Relaxed structures from a DFT study of N2 adsorbed on bare Ru(0001)

They can include metastable forms and reference structures, such as a clean host or a free molecule. Learned potentials proposed many of the starting structures, and made any amorphous part.

A slab (N2Ru64), relaxed in r2SCAN+rVV10 with the first 32 atoms held:
66
Lattice="10.788 0 0 -5.394 9.3427 0 0 0 23" pbc="T T F"
Ru 0 1.557 5
Ru 2.697 1.557 5
Ru 5.394 1.557 5
Ru 8.091 1.557 5
Ru -1.349 3.893 5
Ru 1.349 3.893 5
Ru 4.045 3.893 5
Ru 6.743 3.893 5
Ru -2.697 6.229 5
Ru 0 6.229 5
Ru 2.697 6.229 5
Ru 5.394 6.229 5
Ru -4.045 8.564 5
Ru -1.349 8.564 5
Ru 1.349 8.564 5
Ru 4.045 8.564 5
Ru 1.349 0.779 7.126
Ru 4.045 0.779 7.126
Ru 6.743 0.779 7.126
Ru 9.44 0.779 7.126
Ru 0 3.114 7.126
Ru 2.697 3.114 7.126
Ru 5.394 3.114 7.126
Ru 8.091 3.114 7.126
Ru -1.349 5.45 7.126
Ru 1.349 5.45 7.126
Ru 4.045 5.45 7.126
Ru 6.743 5.45 7.126
Ru -2.697 7.786 7.126
Ru 0 7.786 7.126
Ru 2.697 7.786 7.126
Ru 5.394 7.786 7.126
Ru 2.707 1.547 9.241
Ru 8.101 1.552 9.246
Ru 1.36 3.889 9.246
Ru 4.052 3.889 9.245
Ru -2.688 6.222 9.241
Ru 0.005 6.226 9.242
Ru 2.706 6.221 9.246
Ru 5.407 6.225 9.24
Ru -4.038 8.56 9.242
Ru -1.338 8.56 9.242
Ru 0.011 1.553 9.253
Ru 5.402 1.552 9.252
Ru -1.339 3.889 9.252
Ru 6.752 3.888 9.252
Ru 1.357 8.558 9.252
Ru 4.055 8.557 9.253
Ru 1.339 0.796 11.29
Ru 4.068 0.798 11.292
Ru 6.746 0.774 11.297
Ru 9.447 0.774 11.296
Ru 0.009 3.115 11.295
Ru 2.701 3.106 11.296
Ru 5.395 3.114 11.293
Ru 8.097 3.114 11.297
Ru -1.334 5.424 11.29
Ru 1.349 5.45 11.296
Ru 6.737 5.421 11.292
Ru 4.055 5.45 11.296
Ru 0.03 7.786 11.29
Ru 2.701 7.778 11.295
Ru 5.374 7.785 11.29
Ru -2.692 7.783 11.409
N -2.697 7.791 13.38
N -2.701 7.798 14.491

A slab (N2Ru64), relaxed in r2SCAN+rVV10 with the first 32 atoms held:
66
Lattice="10.788 0 0 -5.394 9.3427 0 0 0 23" pbc="T T F"
Ru 0 1.557 5
Ru 2.697 1.557 5
Ru 5.394 1.557 5
Ru 8.091 1.557 5
Ru -1.349 3.893 5
Ru 1.349 3.893 5
Ru 4.045 3.893 5
Ru 6.743 3.893 5
Ru -2.697 6.229 5
Ru 0 6.229 5
Ru 2.697 6.229 5
Ru 5.394 6.229 5
Ru -4.045 8.564 5
Ru -1.349 8.564 5
Ru 1.349 8.564 5
Ru 4.045 8.564 5
Ru 1.349 0.779 7.126
Ru 4.045 0.779 7.126
Ru 6.743 0.779 7.126
Ru 9.44 0.779 7.126
Ru 0 3.114 7.126
Ru 2.697 3.114 7.126
Ru 5.394 3.114 7.126
Ru 8.091 3.114 7.126
Ru -1.349 5.45 7.126
Ru 1.349 5.45 7.126
Ru 4.045 5.45 7.126
Ru 6.743 5.45 7.126
Ru -2.697 7.786 7.126
Ru 0 7.786 7.126
Ru 2.697 7.786 7.126
Ru 5.394 7.786 7.126
Ru 5.403 1.55 9.246
Ru 0.009 1.551 9.242
Ru 2.702 1.554 9.242
Ru 8.105 1.554 9.241
Ru -1.341 3.889 9.241
Ru 1.359 3.889 9.242
Ru 0.009 6.218 9.24
Ru 5.404 6.223 9.246
Ru -1.337 8.56 9.246
Ru 1.355 8.56 9.245
Ru 4.054 3.887 9.252
Ru 6.752 3.886 9.253
Ru -2.686 6.224 9.253
Ru 2.705 6.223 9.253
Ru -4.036 8.561 9.253
Ru 4.055 8.56 9.253
Ru 1.363 0.753 11.29
Ru 4.046 0.778 11.296
Ru 6.752 0.779 11.296
Ru 9.434 0.75 11.292
Ru 2.727 3.115 11.29
Ru 5.398 3.107 11.295
Ru 8.072 3.115 11.29
Ru 4.049 5.446 11.297
Ru 6.75 5.446 11.296
Ru -1.358 5.467 11.29
Ru 1.37 5.469 11.292
Ru -2.688 7.786 11.295
Ru 0.004 7.778 11.296
Ru 2.697 7.786 11.294
Ru 5.4 7.785 11.297
Ru 0.004 3.113 11.409
N 0.004 3.113 13.381
N 0.003 3.116 14.491

A slab (N2Ru64), relaxed in r2SCAN+rVV10 with the first 32 atoms held:
66
Lattice="10.788 0 0 -5.394 9.3427 0 0 0 23" pbc="T T F"
Ru 0 1.557 5
Ru 2.697 1.557 5
Ru 5.394 1.557 5
Ru 8.091 1.557 5
Ru -1.349 3.893 5
Ru 1.349 3.893 5
Ru 4.045 3.893 5
Ru 6.743 3.893 5
Ru -2.697 6.229 5
Ru 0 6.229 5
Ru 2.697 6.229 5
Ru 5.394 6.229 5
Ru -4.045 8.564 5
Ru -1.349 8.564 5
Ru 1.349 8.564 5
Ru 4.045 8.564 5
Ru 1.349 0.779 7.126
Ru 4.045 0.779 7.126
Ru 6.743 0.779 7.126
Ru 9.44 0.779 7.126
Ru 0 3.114 7.126
Ru 2.697 3.114 7.126
Ru 5.394 3.114 7.126
Ru 8.091 3.114 7.126
Ru -1.349 5.45 7.126
Ru 1.349 5.45 7.126
Ru 4.045 5.45 7.126
Ru 6.743 5.45 7.126
Ru -2.697 7.786 7.126
Ru 0 7.786 7.126
Ru 2.697 7.786 7.126
Ru 5.394 7.786 7.126
Ru 0.01 1.548 9.241
Ru 5.404 1.552 9.246
Ru -1.337 3.889 9.246
Ru 1.355 3.889 9.245
Ru -2.692 6.226 9.242
Ru 0.01 6.221 9.245
Ru 2.711 6.226 9.241
Ru 5.403 6.223 9.242
Ru -4.035 8.561 9.241
Ru 4.053 8.56 9.242
Ru 2.706 1.552 9.253
Ru 8.102 1.553 9.253
Ru 4.055 3.889 9.252
Ru 6.752 3.889 9.252
Ru -1.34 8.558 9.252
Ru 1.358 8.557 9.253
Ru 1.37 0.798 11.291
Ru 4.049 0.775 11.297
Ru 6.75 0.774 11.296
Ru 9.43 0.796 11.29
Ru 0.004 3.107 11.296
Ru 2.698 3.115 11.293
Ru 5.399 3.114 11.297
Ru 8.1 3.115 11.295
Ru -1.348 5.45 11.295
Ru 4.04 5.422 11.292
Ru 6.757 5.424 11.29
Ru 1.358 5.451 11.296
Ru -2.667 7.786 11.289
Ru 0.004 7.779 11.295
Ru 2.677 7.786 11.29
Ru 5.4 7.784 11.41
N 5.4 7.783 13.381
N 5.398 7.777 14.492

A slab (N2Ru64), relaxed in rev-vdW-DF2 with the first 32 atoms held:
66
Lattice="10.8452 0 0 -5.4226 9.3922 0 0 0 23.1219" pbc="T T F"
Ru 0 1.565 5.027
Ru 2.711 1.565 5.027
Ru 5.423 1.565 5.027
Ru 8.134 1.565 5.027
Ru -1.356 3.914 5.027
Ru 1.356 3.914 5.027
Ru 4.066 3.914 5.027
Ru 6.779 3.914 5.027
Ru -2.711 6.262 5.027
Ru 0 6.262 5.027
Ru 2.711 6.262 5.027
Ru 5.423 6.262 5.027
Ru -4.066 8.609 5.027
Ru -1.356 8.609 5.027
Ru 1.356 8.609 5.027
Ru 4.066 8.609 5.027
Ru 1.356 0.783 7.164
Ru 4.066 0.783 7.164
Ru 6.779 0.783 7.164
Ru 9.49 0.783 7.164
Ru 0 3.131 7.164
Ru 2.711 3.131 7.164
Ru 5.423 3.131 7.164
Ru 8.134 3.131 7.164
Ru -1.356 5.479 7.164
Ru 1.356 5.479 7.164
Ru 4.066 5.479 7.164
Ru 6.779 5.479 7.164
Ru -2.711 7.827 7.164
Ru 0 7.827 7.164
Ru 2.711 7.827 7.164
Ru 5.423 7.827 7.164
Ru 0.009 1.561 9.301
Ru 2.719 1.557 9.289
Ru 5.429 1.561 9.3
Ru 8.141 1.561 9.293
Ru -1.348 3.912 9.3
Ru 1.365 3.91 9.294
Ru 4.072 3.911 9.293
Ru 6.786 3.911 9.3
Ru -2.704 6.256 9.29
Ru 0.003 6.26 9.29
Ru 2.719 6.255 9.294
Ru 5.434 6.26 9.288
Ru -4.062 8.607 9.29
Ru -1.347 8.607 9.29
Ru 1.361 8.604 9.3
Ru 4.075 8.604 9.301
Ru 1.345 0.802 11.352
Ru 4.087 0.803 11.354
Ru 6.78 0.78 11.358
Ru 9.495 0.78 11.357
Ru 0.007 3.133 11.356
Ru 2.714 3.123 11.358
Ru 5.421 3.132 11.354
Ru 8.138 3.131 11.358
Ru -1.341 5.454 11.352
Ru 1.355 5.48 11.357
Ru 4.075 5.48 11.358
Ru 6.77 5.452 11.354
Ru 0.029 7.827 11.352
Ru 2.713 7.82 11.356
Ru 5.401 7.827 11.352
Ru -2.708 7.825 11.468
N -2.707 7.825 13.443
N -2.706 7.824 14.562

A slab (N2Ru64), relaxed in vdW-DF2 with the first 32 atoms held:
66
Lattice="11.1785 0 0 -5.5893 9.6809 0 0 0 23.8326" pbc="T T F"
Ru 0 1.613 5.181
Ru 2.795 1.613 5.181
Ru 5.589 1.613 5.181
Ru 8.384 1.613 5.181
Ru -1.398 4.034 5.181
Ru 1.398 4.034 5.181
Ru 4.191 4.034 5.181
Ru 6.987 4.034 5.181
Ru -2.795 6.455 5.181
Ru 0 6.455 5.181
Ru 2.795 6.455 5.181
Ru 5.589 6.455 5.181
Ru -4.191 8.874 5.181
Ru -1.398 8.874 5.181
Ru 1.398 8.874 5.181
Ru 4.191 8.874 5.181
Ru 1.398 0.807 7.384
Ru 4.191 0.807 7.384
Ru 6.987 0.807 7.384
Ru 9.782 0.807 7.384
Ru 0 3.227 7.384
Ru 2.795 3.227 7.384
Ru 5.589 3.227 7.384
Ru 8.384 3.227 7.384
Ru -1.398 5.647 7.384
Ru 1.398 5.647 7.384
Ru 4.191 5.647 7.384
Ru 6.987 5.647 7.384
Ru -2.795 8.068 7.384
Ru 0 8.068 7.384
Ru 2.795 8.068 7.384
Ru 5.589 8.068 7.384
Ru 0.008 1.611 9.586
Ru 2.801 1.604 9.573
Ru 5.595 1.609 9.585
Ru 8.391 1.61 9.578
Ru -1.39 4.032 9.585
Ru 1.406 4.031 9.579
Ru 4.196 4.032 9.577
Ru 6.993 4.031 9.585
Ru 2.802 6.448 9.579
Ru -2.789 6.452 9.578
Ru 0.001 6.453 9.574
Ru 5.601 6.453 9.573
Ru -4.185 8.87 9.578
Ru -1.392 8.87 9.578
Ru 1.402 8.869 9.585
Ru 4.199 8.869 9.586
Ru 1.384 0.829 11.697
Ru 4.214 0.831 11.698
Ru 6.988 0.804 11.704
Ru 9.787 0.804 11.703
Ru 0.008 3.23 11.702
Ru 2.797 3.219 11.703
Ru 5.588 3.228 11.7
Ru 8.387 3.228 11.704
Ru -1.382 5.62 11.697
Ru 1.395 5.649 11.702
Ru 4.201 5.65 11.703
Ru 6.977 5.617 11.698
Ru 0.032 8.068 11.697
Ru 2.797 8.06 11.702
Ru 5.563 8.068 11.696
Ru -2.792 8.066 11.84
N -2.794 8.07 13.888
N -2.798 8.077 15.005

A slab (N2Ru64), relaxed in RPBE with the first 32 atoms held:
66
Lattice="10.939 0 0 -5.4695 9.4735 0 0 0 23.322" pbc="T T F"
Ru 0 1.579 5.07
Ru 2.735 1.579 5.07
Ru 5.47 1.579 5.07
Ru 8.204 1.579 5.07
Ru -1.368 3.947 5.07
Ru 1.368 3.947 5.07
Ru 4.102 3.947 5.07
Ru 6.837 3.947 5.07
Ru -2.735 6.316 5.07
Ru 0 6.316 5.07
Ru 2.735 6.316 5.07
Ru 5.469 6.316 5.07
Ru -4.102 8.684 5.07
Ru -1.368 8.684 5.07
Ru 1.368 8.684 5.07
Ru 4.102 8.684 5.07
Ru 1.368 0.79 7.226
Ru 4.102 0.79 7.226
Ru 6.837 0.79 7.226
Ru 9.572 0.79 7.226
Ru 0 3.158 7.226
Ru 2.735 3.158 7.226
Ru 5.469 3.158 7.226
Ru 8.204 3.158 7.226
Ru -1.368 5.526 7.226
Ru 1.368 5.526 7.226
Ru 4.102 5.526 7.226
Ru 6.837 5.526 7.226
Ru -2.735 7.895 7.226
Ru 0 7.895 7.226
Ru 2.735 7.895 7.226
Ru 5.47 7.895 7.226
Ru 0.009 1.576 9.382
Ru 2.743 1.569 9.37
Ru 5.476 1.575 9.381
Ru 8.212 1.575 9.375
Ru -1.359 3.945 9.381
Ru 1.377 3.944 9.374
Ru 4.108 3.944 9.373
Ru 6.844 3.944 9.381
Ru -2.727 6.312 9.372
Ru 0.003 6.314 9.371
Ru 2.743 6.309 9.374
Ru 5.482 6.314 9.37
Ru -4.095 8.68 9.372
Ru -1.36 8.68 9.372
Ru 1.374 8.679 9.381
Ru 4.11 8.678 9.382
Ru 1.356 0.81 11.445
Ru 4.123 0.811 11.446
Ru 0.008 3.16 11.45
Ru 5.468 3.159 11.448
Ru -1.352 5.501 11.445
Ru 1.367 5.527 11.45
Ru 6.829 5.498 11.447
Ru 0.03 7.895 11.445
Ru 2.737 7.888 11.45
Ru 5.447 7.895 11.445
Ru 6.84 0.787 11.452
Ru 9.577 0.787 11.45
Ru 2.738 3.151 11.451
Ru 8.208 3.157 11.452
Ru 4.11 5.527 11.451
Ru -2.732 7.893 11.589
N -2.736 7.903 13.578
N -2.741 7.914 14.702
